Relaxed surfaces of Ra3SnO (P63/mmc)

Miller indices refer to the conventional cell with roughly a = 7.9 Å, c = 6.6 Å. A slab's termination, or an adsorbate's site, needn't be the most stable one. Unless it was free, the lattice is the bulk crystal's, which may come from another functional.

A (10-11) slab (6 O, 18 Ra and 6 Sn atoms), relaxed in r2SCAN with the first 13 atoms held:
30
Lattice="7.9539 0 0 3.9769 9.5573 0 0 0 30.245" pbc="T T F"
Ra 5.934 7.595 12.735
Ra 9.974 7.595 12.735
O 0 0 13.145
Ra 1.957 1.963 13.556
Ra 5.997 1.963 13.556
Sn 3.977 5.099 15.135
Ra 7.954 5.073 15.16
O 7.954 2.296 15.533
Ra 3.977 9.077 15.906
Sn 7.954 9.051 15.931
Ra 1.957 2.63 17.51
Ra 5.997 2.63 17.51
O 7.954 4.593 17.92
Ra 3.98 2.513 7.635
O 3.972 4.806 8.579
Ra 10.005 6.569 8.848
Ra 5.892 6.571 8.853
Ra 7.953 0.646 10.306
Sn 3.975 0.308 10.459
O 3.969 7.205 10.607
Ra 3.972 4.309 11.196
Sn 7.942 4.491 11.212
Ra 5.995 6.609 18.187
Ra 9.728 6.674 18.722
Sn 7.942 0.198 19.679
Sn 3.976 4.142 20.334
O 7.414 7.054 20.403
Ra 3.998 0.2 20.473
Ra 7.897 3.961 20.746
Ra 5.227 7.123 21.874

A (11-21) slab (16 O, 48 Ra and 16 Sn atoms), relaxed in r2SCAN with the first 38 atoms held:
80
Lattice="10.3517 0 0 -2.3689 20.5674 0 0 0 29.5591" pbc="T T F"
Sn 1.06 2.131 12.222
Ra 7.74 3.842 12.249
Ra 5.62 7.246 12.222
Ra 1.996 8.963 12.195
Sn -0.124 12.415 12.222
Ra 6.555 14.126 12.249
Ra 4.435 17.53 12.222
Ra 0.811 19.246 12.195
O 5.176 4.614 13.075
O 3.991 14.898 13.075
Ra 4.732 1.982 13.927
Ra 2.612 5.386 13.9
Sn 9.292 7.097 13.927
Ra 3.548 12.266 13.927
Ra 1.428 15.669 13.9
Sn 8.107 17.381 13.927
Ra 8.356 0.265 13.954
Ra 7.172 10.549 13.954
O 7.296 2.724 14.78
O 6.111 13.008 14.78
Ra 9.86 3.466 15.632
Ra 6.236 5.183 15.605
Sn 4.116 8.635 15.632
Ra 8.675 13.75 15.632
Ra 5.051 15.466 15.605
Sn 2.931 18.919 15.632
Ra 1.628 0.062 15.659
Ra 0.444 10.346 15.659
O 9.416 0.834 16.484
O 8.232 11.118 16.484
Ra 6.852 1.606 17.31
Sn 3.18 3.317 17.337
Ra 7.788 8.486 17.337
Ra 5.668 11.89 17.31
Sn 1.996 13.601 17.337
Ra 6.603 18.77 17.337
Ra 1.06 6.769 17.364
Ra -0.124 17.053 17.364
Ra 6.443 12.939 8.045
Ra 8.107 2.352 8.076
O 9.991 0.797 8.32
Ra 4.01 7.717 8.779
Ra 2.062 0.838 8.854
Ra 2.396 18.212 8.879
Ra 1.388 11.017 9.033
Sn 7.132 5.892 9.22
Sn 5.748 16.107 9.158
O -0.167 18.895 9.704
O 0.752 8.738 9.846
Ra 7.081 19.539 9.902
Ra 8.505 9.225 10.147
Ra 0.425 6.04 10.318
Ra -0.906 16.405 10.333
Ra 4.204 3.996 10.566
Sn 4.833 10.86 10.567
Ra 2.895 14.419 10.592
Sn 6.065 0.579 10.683
O 3.147 6.589 11.086
O 1.891 16.86 11.219
O -1.204 19.439 18.34
O -0.091 9.143 18.473
Sn 7.342 15.152 18.876
Ra 0.161 1.312 18.967
Sn 8.574 4.872 18.992
Ra -1.148 11.736 18.993
Ra 2.63 9.692 19.241
Ra 1.593 19.894 19.227
Ra 4.902 6.507 19.412
O 2.303 6.994 19.713
Ra 3.958 16.76 19.657
O 0.854 17.404 19.856
Sn 6.275 9.84 20.339
Sn 5.29 20.192 20.402
Ra 1.668 4.715 20.526
Ra 0.994 14.894 20.705
Ra -1.709 18.088 20.68
Ra 9.398 8.014 20.781
O 3.417 14.935 21.239
Ra 6.964 2.793 21.514
Ra 5.3 13.379 21.483

A (10-11) slab (6 O, 18 Ra and 6 Sn atoms), relaxed in r2SCAN with the first 13 atoms held:
30
Lattice="7.9539 0 0 3.9769 9.5573 0 0 0 29.8346" pbc="T T F"
O 0 0 12.325
Ra 1.957 1.963 12.735
Ra 5.997 1.963 12.735
Sn 3.977 5.099 14.314
Ra 7.954 5.073 14.339
O 7.954 2.296 14.712
Ra 3.977 9.077 15.085
Sn 7.954 9.051 15.11
Ra 1.957 2.63 16.689
Ra 5.997 2.63 16.689
O 7.954 4.593 17.1
Ra 5.997 6.555 17.51
Ra 9.911 6.555 17.51
Ra 6.014 7.167 8.099
Ra 9.894 7.167 8.099
Ra 7.954 1.273 9.225
O 3.977 6.953 9.619
Sn 3.977 0.341 9.687
Ra 3.977 4.279 10.089
Sn 7.954 4.709 10.275
Ra 5.868 7.641 11.936
Ra 10.039 7.641 11.936
Sn 7.954 0.124 18.917
Sn 3.977 4.469 19.628
O 7.954 6.571 19.692
Ra 3.977 0.896 19.909
Ra 7.954 3.948 19.927
Ra 6.012 7.435 21.322
Ra 9.896 7.435 21.322
O 7.954 8.867 21.778

A (10-10) slab (4 O, 12 Ra and 4 Sn atoms), relaxed in r2SCAN with the first 8 atoms held:
20
Lattice="6.6252 0 0 0 7.9539 0 0 0 29.6965" pbc="T T F"
Sn 4.969 0 13.682
Ra 4.969 3.977 13.718
Ra 1.656 2.02 14.848
Ra 1.656 5.934 14.848
O 0 3.977 15.978
O 3.313 3.977 15.978
Ra 4.969 2.02 17.108
Ra 4.969 5.934 17.108
Ra 1.656 1.527 8.144
Ra 4.969 6.169 9.159
O 3.318 0.122 9.351
O 6.619 0.122 9.351
Ra 4.969 1.816 10.541
Ra 1.656 7.418 11.289
Sn 1.656 3.702 11.384
Ra 1.656 3.773 18.299
Sn 1.656 0.008 18.387
Sn 4.969 4.398 20.418
Ra 4.969 0.707 20.792
Ra 1.656 5.768 21.497

A (20-21) slab (16 O, 48 Ra and 16 Sn atoms), relaxed in r2SCAN with the first 38 atoms held:
80
Lattice="15.4544 0 0 -4.0936 15.372 0 0 0 28.1435" pbc="T T F"
Ra 0.413 0.11 12.257
Ra 8.108 0.134 12.305
Sn -0.627 3.949 12.289
Ra 7.1 3.916 12.305
Ra -1.634 7.796 12.257
Ra 6.061 7.82 12.305
Sn -2.674 11.635 12.289
Ra 5.054 11.602 12.305
O 5.68 1.513 12.544
O 3.634 9.199 12.544
Ra 3.253 2.892 12.782
Ra 10.948 2.915 12.831
Ra 2.213 6.795 12.782
Sn 9.941 6.763 12.798
Ra 1.206 10.578 12.782
Ra 8.901 10.601 12.831
Sn 7.894 14.449 12.798
Ra 0.167 14.481 12.782
O 8.521 2.269 14.072
O 6.474 9.955 14.072
Ra 6.093 1.623 15.313
Sn 5.054 5.461 15.345
Ra 4.046 9.309 15.313
Sn 3.007 13.147 15.345
Ra 13.788 1.646 15.361
Ra 12.781 5.429 15.361
Ra 11.741 9.332 15.361
Ra 10.734 13.115 15.361
O 11.361 3.025 15.6
O 9.314 10.711 15.6
Ra 9.941 0.622 15.838
Ra 8.933 4.404 15.838
Ra 7.894 8.308 15.838
Ra 6.887 12.09 15.838
Sn 2.213 0.589 15.854
Ra 1.174 4.428 15.886
Sn 0.167 8.275 15.854
Ra -0.873 12.114 15.886
Ra 5.123 14.549 8.051
Ra 7.089 5.922 8.419
O 7.529 14.482 8.404
Ra 0.221 6.435 9.301
Ra 8.903 12.728 9.323
Ra -2.069 14.058 9.314
Ra 1.25 2.449 9.391
Ra -0.537 10.267 9.374
Sn 9.011 2.642 9.507
Sn 7.204 9.585 9.521
Ra 12.728 1.021 9.58
Ra 3.549 9.157 9.569
O -0.043 0.195 9.666
Ra 5.37 1.436 9.688
O 13.169 7.512 9.729
Ra 11.742 5.26 9.849
Ra 10.96 9.016 9.849
Sn 3.93 5.194 9.98
Sn 2.002 12.897 9.973
O 2.775 0.777 10.903
O 0.661 8.477 10.872
O 12.22 11.447 17.241
O 14.334 3.747 17.271
Sn 11.064 7.03 18.163
Sn 8.899 14.699 18.171
Ra 4.035 3.208 18.295
Ra 3.253 6.964 18.295
O 1.826 4.712 18.414
Ra 9.624 10.788 18.456
O -0.417 12.03 18.477
Sn 7.79 2.639 18.623
Ra 11.446 3.067 18.575
Sn 5.983 9.582 18.637
Ra 2.266 11.203 18.563
Ra 0.077 1.958 18.77
Ra -0.681 5.789 18.842
Ra -1.71 9.776 18.752
Ra -2.485 13.538 18.83
Ra 1.998 14.869 18.821
Ra 7.905 6.302 19.724
O 3.372 13.114 19.74
Ra 5.777 13.047 20.092
